Relaxed crystal structures

Ba3Sb2P (P-62m), relaxed in r2SCAN:
{"group": "P-62m", "cell": {"a": 9.027, "c": 6.796}, "sites": [["Ba", "3f", 0.2907, 0, 0], ["Ba", "3g", 0.6629, 0, 0.5], ["Sb", "4h", "1/3", "2/3", 0.2126], ["P", "2e", 0, 0, 0.3311]]}

Ba2CaSbO5F (I4mm), relaxed in r2SCAN:
{"group": "I4mm", "cell": {"a": 5.968, "c": 8.632}, "sites": [["Ba", "4b", 0, 0.5, 0.25], ["Ca", "2a", 0, 0, 0.0204], ["Sb", "2a", 0, 0, 0.4985], ["O", "8c", 0.2693, 0.2693, 0.0242], ["O", "2a", 0, 0, 0.2756], ["F", "2a", 0, 0, 0.7586]]}
